Relaxed surfaces of BiAlO3 (Pcca)

Miller indices refer to the conventional cell with roughly a = 5.3 Å, b = 5.0 Å, c = 10.0 Å. A slab's termination, or an adsorbate's site, needn't be the most stable one. Unless it was free, the lattice is the bulk crystal's, which may come from another functional.

A (100) slab with OH added as an adsorbate (16 Al, 16 Bi, 1 H and 49 O atoms, net moment 1 μB), relaxed in r2SCAN with the first 42 atoms held:
82
Lattice="9.9039 0 0 0 10.1026 0 0 0 25.1314" pbc="T T F"
Bi 5.607 0.032 6.168
Bi 0.655 10.07 6.168
O 4.403 1.657 6.339
O 9.355 8.445 6.339
O 9.199 3.335 6.475
O 4.247 6.767 6.475
O 7.243 1.109 6.687
O 2.291 8.993 6.687
Bi 0.847 4.426 7.159
Bi 5.799 5.677 7.159
Al 8.373 2.151 7.474
Al 3.421 7.951 7.474
O 9.692 0.973 7.932
Al 4.226 2.408 7.876
O 4.544 4.145 7.892
O 9.496 5.958 7.892
Al 9.178 7.694 7.876
O 4.74 9.129 7.932
O 2.677 2.09 8.603
O 7.628 8.012 8.603
O 7.696 2.941 8.906
O 2.744 7.162 8.906
O 5.263 1.623 9.155
O 0.603 3.752 9.172
O 5.555 6.351 9.172
O 0.311 8.479 9.155
Bi 8.944 0.026 9.822
Bi 3.992 10.077 9.822
Al 1.611 2.487 9.912
Al 6.563 7.615 9.912
Bi 8.823 4.987 9.964
Bi 3.871 5.116 9.964
Al 6.436 2.585 10.084
Al 1.484 7.518 10.084
O 0.735 1.12 10.662
O 5.687 8.983 10.662
O 5.598 4.002 10.753
O 0.646 6.1 10.753
O 2.589 3.216 11.21
O 7.541 6.886 11.21
O 7.315 1.835 11.422
O 2.363 8.267 11.422
O 4.366 1.071 11.835
O 9.325 3.814 11.821
O 4.204 6.245 11.942
O 9.297 8.927 11.929
Al 3.533 2.472 12.529
Al 8.393 7.553 12.607
Al 8.381 2.573 12.661
Bi 1.067 5.037 12.732
Al 3.33 7.583 12.747
Bi 1.072 10.088 12.673
Bi 6.061 10.054 12.661
Bi 5.919 5.195 12.753
O 4.703 3.494 13.418
O 9.245 1.231 13.485
O 9.232 6.225 13.488
O 4.229 8.893 13.577
O 2.358 2.006 13.747
O 7.105 7.977 13.731
O 2.102 6.987 13.837
O 7.37 3.294 13.902
O 0.416 3.919 14.549
O 5.643 1.067 14.603
Al 5.85 2.798 14.644
O 5.128 6.115 14.721
O 0.475 9.093 14.782
Al 1.694 2.813 15.176
Al 6.276 7.429 15.185
Al 1.32 7.593 15.277
Bi 9.161 0.545 15.523
Bi 8.867 5.318 15.482
Bi 4.115 9.876 15.534
O 2.874 3.799 15.95
O 0.844 1.624 16.148
O 5.753 3.543 16.194
O 0.44 6.465 16.234
O 5.616 8.693 16.165
O 7.414 6.618 16.265
O 2.687 8.052 16.327
Bi 4.389 5.025 16.496
H 2.513 8.08 17.271

A (100) slab with OH added as an adsorbate (16 Al, 16 Bi, 1 H and 49 O atoms, net moment 1 μB), relaxed in r2SCAN with the first 42 atoms held:
82
Lattice="9.9039 0 0 0 10.1026 0 0 0 25.1314" pbc="T T F"
Bi 5.607 0.032 6.168
Bi 0.655 10.07 6.168
O 4.403 1.657 6.339
O 9.355 8.445 6.339
O 9.199 3.335 6.475
O 4.247 6.767 6.475
O 7.243 1.109 6.687
O 2.291 8.993 6.687
Bi 0.847 4.426 7.159
Bi 5.799 5.677 7.159
Al 8.373 2.151 7.474
Al 3.421 7.951 7.474
O 9.692 0.973 7.932
Al 4.226 2.408 7.876
O 4.544 4.145 7.892
O 9.496 5.958 7.892
Al 9.178 7.694 7.876
O 4.74 9.129 7.932
O 2.677 2.09 8.603
O 7.628 8.012 8.603
O 7.696 2.941 8.906
O 2.744 7.162 8.906
O 5.263 1.623 9.155
O 0.603 3.752 9.172
O 5.555 6.351 9.172
O 0.311 8.479 9.155
Bi 8.944 0.026 9.822
Bi 3.992 10.077 9.822
Al 1.611 2.487 9.912
Al 6.563 7.615 9.912
Bi 8.823 4.987 9.964
Bi 3.871 5.116 9.964
Al 6.436 2.585 10.084
Al 1.484 7.518 10.084
O 0.735 1.12 10.662
O 5.687 8.983 10.662
O 5.598 4.002 10.753
O 0.646 6.1 10.753
O 2.589 3.216 11.21
O 7.541 6.886 11.21
O 7.315 1.835 11.422
O 2.363 8.267 11.422
O 4.366 1.077 11.816
O 4.236 6.202 11.938
O 9.229 9.071 11.862
O 9.147 3.962 11.991
Al 3.494 2.441 12.519
Al 8.421 7.655 12.543
Bi 1.089 0.063 12.646
Al 8.272 2.579 12.716
Bi 5.94 5.127 12.745
Al 3.369 7.568 12.713
Bi 6.036 10.026 12.673
Bi 0.96 5.036 12.853
O 9.298 1.323 13.426
O 4.626 3.484 13.411
O 4.349 8.854 13.419
O 9.636 6.744 13.457
O 7.176 7.998 13.735
O 2.355 1.887 13.757
O 7.223 3.043 14.042
O 2.317 7.099 14.035
O 5.154 6.123 14.624
O 5.408 0.971 14.707
Al 5.64 2.722 14.704
O 9.767 4.243 14.674
Al 0.764 7.507 14.744
O 0.459 9.245 14.743
Al 6.452 7.294 15.186
Bi 9.016 0.648 15.422
Al 2.056 2.414 15.427
O 2.273 4.175 15.41
Bi 4.056 9.609 15.485
O 7.561 6.267 16.037
O 0.556 1.842 16.119
Bi 3.943 5.227 16.147
O 5.163 3.555 16.164
O 5.641 8.495 16.162
O 0.569 6.775 16.292
O 3.267 1.666 16.51
H 4.033 2.257 16.646
Bi 9.198 5.218 16.568

A (100) slab with OH added as an adsorbate (16 Al, 16 Bi, 1 H and 49 O atoms, net moment 1 μB), relaxed in r2SCAN with the first 42 atoms held:
82
Lattice="9.9039 0 0 0 10.1026 0 0 0 25.1314" pbc="T T F"
Bi 5.607 0.032 6.168
Bi 0.655 10.07 6.168
O 4.403 1.657 6.339
O 9.355 8.445 6.339
O 9.199 3.335 6.475
O 4.247 6.767 6.475
O 7.243 1.109 6.687
O 2.291 8.993 6.687
Bi 0.847 4.426 7.159
Bi 5.799 5.677 7.159
Al 8.373 2.151 7.474
Al 3.421 7.951 7.474
O 9.692 0.973 7.932
Al 4.226 2.408 7.876
O 4.544 4.145 7.892
O 9.496 5.958 7.892
Al 9.178 7.694 7.876
O 4.74 9.129 7.932
O 2.677 2.09 8.603
O 7.628 8.012 8.603
O 7.696 2.941 8.906
O 2.744 7.162 8.906
O 5.263 1.623 9.155
O 0.603 3.752 9.172
O 5.555 6.351 9.172
O 0.311 8.479 9.155
Bi 8.944 0.026 9.822
Bi 3.992 10.077 9.822
Al 1.611 2.487 9.912
Al 6.563 7.615 9.912
Bi 8.823 4.987 9.964
Bi 3.871 5.116 9.964
Al 6.436 2.585 10.084
Al 1.484 7.518 10.084
O 0.735 1.12 10.662
O 5.687 8.983 10.662
O 5.598 4.002 10.753
O 0.646 6.1 10.753
O 2.589 3.216 11.21
O 7.541 6.886 11.21
O 7.315 1.835 11.422
O 2.363 8.267 11.422
O 4.249 1.033 11.881
O 9.184 3.91 11.92
O 4.213 6.167 11.936
O 9.282 9.062 11.857
Al 8.431 7.665 12.521
Al 3.455 2.483 12.558
Bi 1.099 0.078 12.683
Al 8.309 2.565 12.703
Al 3.344 7.527 12.731
Bi 0.977 5.047 12.797
Bi 5.934 5.094 12.787
Bi 5.846 9.902 12.768
O 9.275 1.29 13.486
O 4.66 3.428 13.455
O 9.55 6.67 13.454
O 4.324 8.749 13.512
O 2.192 2.135 13.719
O 7.146 8.101 13.693
O 2.203 6.969 13.923
O 7.267 3.14 13.968
O 5.563 0.938 14.692
Al 5.762 2.701 14.692
O 0.221 4.084 14.693
O 5.119 6.06 14.679
Al 0.719 7.427 14.726
O 0.428 9.166 14.713
Al 6.441 7.235 15.119
Al 1.515 2.892 15.159
Bi 9.068 0.568 15.498
O 7.626 6.099 15.656
O 2.662 3.918 15.95
O 0.694 1.708 16.156
Bi 4.555 9.881 16.229
O 5.489 3.383 16.256
O 0.521 6.688 16.268
O 5.897 8.377 16.297
Bi 4.274 5.032 16.432
Bi 9.202 5.069 16.399
H 5.53 1.802 17.438
O 5.641 0.851 17.626

A (100) slab (16 Al, 16 Bi and 48 O atoms), relaxed in HSE06+D4 with the first 42 atoms held:
80
Lattice="9.9039 0 0 0 10.1026 0 0 0 25.1314" pbc="T T F"
Bi 5.607 0.032 6.168
Bi 0.655 10.07 6.168
O 4.403 1.657 6.339
O 9.355 8.445 6.339
O 9.199 3.335 6.475
O 4.247 6.767 6.475
O 7.243 1.109 6.687
O 2.291 8.993 6.687
Bi 0.847 4.426 7.159
Bi 5.799 5.677 7.159
Al 8.373 2.151 7.474
Al 3.421 7.951 7.474
O 9.692 0.973 7.932
Al 4.226 2.408 7.876
O 4.544 4.145 7.892
O 9.496 5.958 7.892
Al 9.178 7.694 7.876
O 4.74 9.129 7.932
O 2.677 2.09 8.603
O 7.628 8.012 8.603
O 7.696 2.941 8.906
O 2.744 7.162 8.906
O 5.263 1.623 9.155
O 0.603 3.752 9.172
O 5.555 6.351 9.172
O 0.311 8.479 9.155
Bi 8.944 0.026 9.822
Bi 3.992 10.077 9.822
Al 1.611 2.487 9.912
Al 6.563 7.615 9.912
Bi 8.823 4.987 9.964
Bi 3.871 5.116 9.964
Al 6.436 2.585 10.084
Al 1.484 7.518 10.084
O 0.735 1.12 10.662
O 5.687 8.983 10.662
O 5.598 4.002 10.753
O 0.646 6.1 10.753
O 2.589 3.216 11.21
O 7.541 6.886 11.21
O 7.315 1.835 11.422
O 2.363 8.267 11.422
O 4.317 1.045 11.852
O 9.176 3.935 11.943
O 4.224 6.168 11.943
O 9.268 9.058 11.852
Al 3.481 2.458 12.526
Al 8.432 7.645 12.526
Bi 1.084 0.066 12.634
Bi 6.036 10.037 12.634
Al 8.304 2.569 12.7
Al 3.352 7.534 12.7
Bi 0.957 5.027 12.776
Bi 5.909 5.076 12.776
O 9.315 1.296 13.42
O 4.659 3.426 13.434
O 9.611 6.676 13.434
O 4.363 8.807 13.42
O 2.223 2.086 13.692
O 7.175 8.016 13.692
O 7.247 2.961 14.012
O 2.295 7.142 14.012
O 0.204 4.072 14.639
O 5.156 6.031 14.639
O 5.361 0.911 14.696
Al 5.691 2.645 14.713
Al 0.739 7.458 14.713
O 0.409 9.191 14.696
Al 1.527 2.896 15.096
Al 6.479 7.207 15.096
Bi 9.069 0.616 15.416
Bi 4.117 9.486 15.416
O 2.656 3.96 15.846
O 7.608 6.143 15.846
O 0.7 1.716 16.094
O 5.652 8.387 16.094
O 5.482 3.417 16.231
O 0.53 6.686 16.231
Bi 4.274 5.03 16.376
Bi 9.226 5.072 16.376

A (100) slab with OH added as an adsorbate (16 Al, 16 Bi, 1 H and 49 O atoms, net moment 1 μB), relaxed in HSE06+D4 with the first 42 atoms held:
82
Lattice="9.9039 0 0 0 10.1026 0 0 0 25.1314" pbc="T T F"
Bi 5.607 0.032 6.168
Bi 0.655 10.07 6.168
O 4.403 1.657 6.339
O 9.355 8.445 6.339
O 9.199 3.335 6.475
O 4.247 6.767 6.475
O 7.243 1.109 6.687
O 2.291 8.993 6.687
Bi 0.847 4.426 7.159
Bi 5.799 5.677 7.159
Al 8.373 2.151 7.474
Al 3.421 7.951 7.474
O 9.692 0.973 7.932
Al 4.226 2.408 7.876
O 4.544 4.145 7.892
O 9.496 5.958 7.892
Al 9.178 7.694 7.876
O 4.74 9.129 7.932
O 2.677 2.09 8.603
O 7.628 8.012 8.603
O 7.696 2.941 8.906
O 2.744 7.162 8.906
O 5.263 1.623 9.155
O 0.603 3.752 9.172
O 5.555 6.351 9.172
O 0.311 8.479 9.155
Bi 8.944 0.026 9.822
Bi 3.992 10.077 9.822
Al 1.611 2.487 9.912
Al 6.563 7.615 9.912
Bi 8.823 4.987 9.964
Bi 3.871 5.116 9.964
Al 6.436 2.585 10.084
Al 1.484 7.518 10.084
O 0.735 1.12 10.662
O 5.687 8.983 10.662
O 5.598 4.002 10.753
O 0.646 6.1 10.753
O 2.589 3.216 11.21
O 7.541 6.886 11.21
O 7.315 1.835 11.422
O 2.363 8.267 11.422
O 4.375 1.069 11.816
O 9.322 3.823 11.8
O 4.214 6.238 11.912
O 9.307 8.936 11.897
Al 3.537 2.467 12.51
Al 8.387 2.581 12.647
Al 8.408 7.565 12.58
Bi 1.074 10.09 12.639
Bi 6.063 10.059 12.629
Bi 1.072 5.032 12.699
Bi 5.915 5.187 12.719
Al 3.344 7.574 12.725
O 9.254 1.229 13.448
O 4.707 3.498 13.378
O 9.255 6.235 13.441
O 4.25 8.887 13.535
O 2.354 1.999 13.711
O 7.139 7.991 13.712
O 2.122 6.973 13.809
O 7.366 3.296 13.875
O 0.358 3.906 14.5
O 5.633 1.068 14.553
Al 5.845 2.795 14.599
O 5.125 6.125 14.655
O 0.476 9.091 14.727
Al 1.665 2.821 15.113
Al 6.278 7.427 15.129
Al 1.326 7.596 15.225
Bi 8.875 5.335 15.395
Bi 9.172 0.534 15.466
Bi 4.126 9.866 15.474
O 2.819 3.87 15.833
O 0.837 1.622 16.087
O 5.692 3.541 16.138
O 5.617 8.689 16.105
O 0.428 6.47 16.163
O 7.393 6.582 16.218
O 2.673 8.069 16.288
Bi 4.353 5.039 16.4
H 2.493 8.099 17.227
